Relaxed structures: Fm-3m Pt(111) on Immm Na2PtO2(011)

10 cells of Pt(111) on 4 of Na2PtO2(011), with [01-1] along [11-1]; the film is strained by +0.8% and −3.5% in the plane and +2.0% along its normal. The learned potential PET-MAD placed the film on the substrate, for up to three pairs of terminations. DFT then relaxed up to 6 Å on each side of the interface, with the rest of the substrate held and the rest of the film rigid, and the same atoms of each slab alone.

The interface (Na40O40Pt80), relaxed in r2SCAN+rVV10:
160
Lattice="1.568 5.1972 0 -10.9758 5.1972 0 0 0 46.08" pbc="T T F"
Na -9.408 5.211 6.522
Na -6.272 5.211 6.522
Na -3.136 5.211 6.522
Na 0 5.211 6.522
O -3.138 1.511 7.143
O -0.002 1.511 7.143
O -7.841 6.708 7.143
O -4.706 6.708 7.143
Pt -4.707 2.682 7.747
Pt -1.571 2.682 7.747
Pt -9.411 7.879 7.747
Pt -6.275 7.879 7.747
O -6.276 3.868 8.333
O -3.14 3.868 8.333
O -0.004 3.868 8.333
O -7.844 9.065 8.333
Na -0.007 0.236 9.095
Na -7.847 5.433 9.095
Na -4.711 5.433 9.095
Na -1.575 5.433 9.095
Na -6.273 3.204 10.519
Na -3.138 3.204 10.519
Na -0.001 3.204 10.519
Na -7.841 8.401 10.519
O -7.84 4.754 11.262
O -4.704 4.754 11.262
O -1.568 4.754 11.262
O -9.408 9.951 11.262
Pt -1.568 0.749 11.84
Pt -9.408 5.946 11.84
Pt -6.272 5.946 11.84
Pt -3.136 5.946 11.84
O -3.136 1.94 12.418
O 0 1.94 12.418
O -7.84 7.137 12.418
O -4.704 7.137 12.418
Na -4.704 3.474 13.163
Na -1.568 3.474 13.163
Na -9.408 8.671 13.163
Na -6.272 8.671 13.163
Na 0 1.238 14.6
Na -7.84 6.436 14.6
Na -4.704 6.436 14.6
Na -1.568 6.436 14.6
O -4.704 2.772 15.345
O -1.568 2.772 15.345
O -9.408 7.969 15.345
O -6.272 7.969 15.345
Pt -6.272 3.964 15.923
Pt -3.136 3.964 15.923
Pt 0 3.964 15.923
Pt -7.84 9.161 15.923
O -7.84 5.156 16.502
O -4.704 5.155 16.502
O -1.568 5.155 16.502
O -9.408 10.353 16.502
Na -1.568 1.492 17.246
Na -9.408 6.689 17.246
Na -6.272 6.689 17.246
Na -3.136 6.689 17.246
Na -7.84 4.454 18.683
Na -4.704 4.454 18.683
Na -1.568 4.454 18.683
Na -9.408 9.651 18.683
O -1.568 0.79 19.428
O -9.408 5.987 19.428
O -6.272 5.987 19.428
O -3.136 5.987 19.428
Pt -3.136 1.982 20.006
Pt 0 1.982 20.006
Pt -7.84 7.179 20.006
Pt -4.704 7.179 20.006
O -4.704 3.172 20.57
O -1.568 3.171 20.571
O -9.408 8.367 20.574
O -6.272 8.367 20.573
Na -3.135 4.717 21.349
Na -9.407 4.717 21.353
Na -6.271 4.718 21.35
Na 0.002 4.716 21.351
Na -4.7 2.465 22.727
Na -1.563 2.462 22.729
Na -9.401 7.66 22.738
Na -6.265 7.662 22.736
O -6.266 3.958 23.559
O -3.133 3.952 23.556
O 0.006 3.95 23.561
O -7.831 9.153 23.565
Pt -1.563 5.147 24.04
Pt -7.833 5.155 24.047
Pt -4.698 5.153 24.042
Pt -9.402 10.346 24.045
O -1.566 1.116 24.515
O -9.403 6.316 24.529
O -6.262 6.32 24.525
O -3.129 6.317 24.512
Na -3.144 2.572 25.462
Na -0.032 2.561 25.472
Na -7.832 7.774 25.478
Na -4.674 7.794 25.471
Pt -6.47 4.435 28.041
Pt -3.804 4.956 28.006
Pt -1.134 5.482 28.011
Pt -0.035 0.799 28.059
Pt -4.588 2.354 28.057
Pt -1.904 2.888 28.065
Pt 0.762 3.414 28.09
Pt -8.352 6.503 28.094
Pt -5.694 7.021 28.078
Pt -7.561 9.124 28.085
Pt -1.493 1.305 30.378
Pt -3.376 3.384 30.376
Pt -0.71 3.912 30.392
Pt -7.909 4.928 30.407
Pt -5.244 5.444 30.378
Pt -2.584 5.973 30.361
Pt -9.805 7.019 30.405
Pt -7.137 7.53 30.407
Pt -4.472 8.05 30.387
Pt -9.013 9.621 30.412
Pt -2.953 1.766 32.67
Pt -0.291 2.289 32.683
Pt -4.83 3.839 32.682
Pt -2.169 4.365 32.681
Pt 0.496 4.889 32.689
Pt -9.376 5.404 32.694
Pt -6.705 5.917 32.687
Pt -4.042 6.436 32.673
Pt -8.597 8.002 32.692
Pt -5.926 8.515 32.69
Pt 0.111 0.683 34.97
Pt -4.436 2.243 34.97
Pt -1.771 2.762 34.97
Pt 0.895 3.282 34.97
Pt -6.318 4.321 34.97
Pt -3.652 4.841 34.97
Pt -0.987 5.361 34.97
Pt -8.199 6.4 34.97
Pt -5.534 6.92 34.97
Pt -7.415 8.999 34.97
Pt -1.399 1.208 37.265
Pt -3.281 3.287 37.265
Pt -0.615 3.807 37.265
Pt -7.828 4.846 37.265
Pt -5.162 5.366 37.265
Pt -2.497 5.886 37.265
Pt -9.71 6.925 37.265
Pt -7.044 7.445 37.265
Pt -4.379 7.965 37.265
Pt -8.926 9.524 37.265
Pt -2.911 1.726 39.601
Pt -0.245 2.246 39.601
Pt -4.792 3.805 39.601
Pt -2.127 4.325 39.601
Pt 0.539 4.845 39.601
Pt -9.339 5.364 39.601
Pt -6.674 5.884 39.601
Pt -4.008 6.404 39.601
Pt -8.555 7.963 39.601
Pt -5.89 8.483 39.601

The strained slab of Fm-3m Pt(111) alone (Pt60), relaxed in r2SCAN+rVV10:
60
Lattice="1.568 5.1972 0 -10.9758 5.1972 0 0 0 25.6" pbc="T T F"
Pt -0.046 0.78 7.054
Pt -4.593 2.341 7.051
Pt -1.927 2.86 7.052
Pt 0.738 3.379 7.054
Pt -6.475 4.419 7.053
Pt -3.809 4.939 7.051
Pt -1.143 5.459 7.051
Pt -8.356 6.497 7.055
Pt -5.691 7.018 7.053
Pt -7.572 9.096 7.054
Pt -1.491 1.336 9.371
Pt -6.037 2.893 9.37
Pt -3.372 3.415 9.369
Pt -0.707 3.934 9.371
Pt -7.919 4.971 9.372
Pt -5.253 5.492 9.37
Pt -2.588 6.013 9.369
Pt -9.801 7.051 9.373
Pt -7.135 7.57 9.372
Pt -9.017 9.649 9.373
Pt -2.946 1.871 11.66
Pt -0.28 2.392 11.661
Pt -4.827 3.948 11.66
Pt -2.162 4.47 11.66
Pt 0.504 4.99 11.661
Pt -9.374 5.509 11.662
Pt -6.708 6.027 11.661
Pt -4.043 6.547 11.66
Pt -8.59 8.107 11.662
Pt -5.924 8.625 11.661
Pt 0.114 0.836 13.947
Pt -4.434 2.395 13.947
Pt -1.768 2.915 13.947
Pt 0.897 3.434 13.947
Pt -6.315 4.474 13.947
Pt -3.65 4.994 13.947
Pt -0.984 5.513 13.947
Pt -8.197 6.553 13.947
Pt -5.531 7.072 13.947
Pt -7.413 9.151 13.947
Pt -1.397 1.361 16.242
Pt -5.944 2.92 16.242
Pt -3.278 3.439 16.242
Pt -0.613 3.959 16.242
Pt -7.825 4.999 16.242
Pt -5.16 5.518 16.242
Pt -2.494 6.038 16.242
Pt -9.707 7.078 16.242
Pt -7.041 7.597 16.242
Pt -8.923 9.676 16.242
Pt -2.908 1.879 18.578
Pt -0.242 2.398 18.578
Pt -4.79 3.958 18.578
Pt -2.124 4.477 18.578
Pt 0.542 4.997 18.578
Pt -9.337 5.517 18.578
Pt -6.671 6.037 18.578
Pt -4.005 6.556 18.578
Pt -8.553 8.115 18.578
Pt -5.887 8.635 18.578
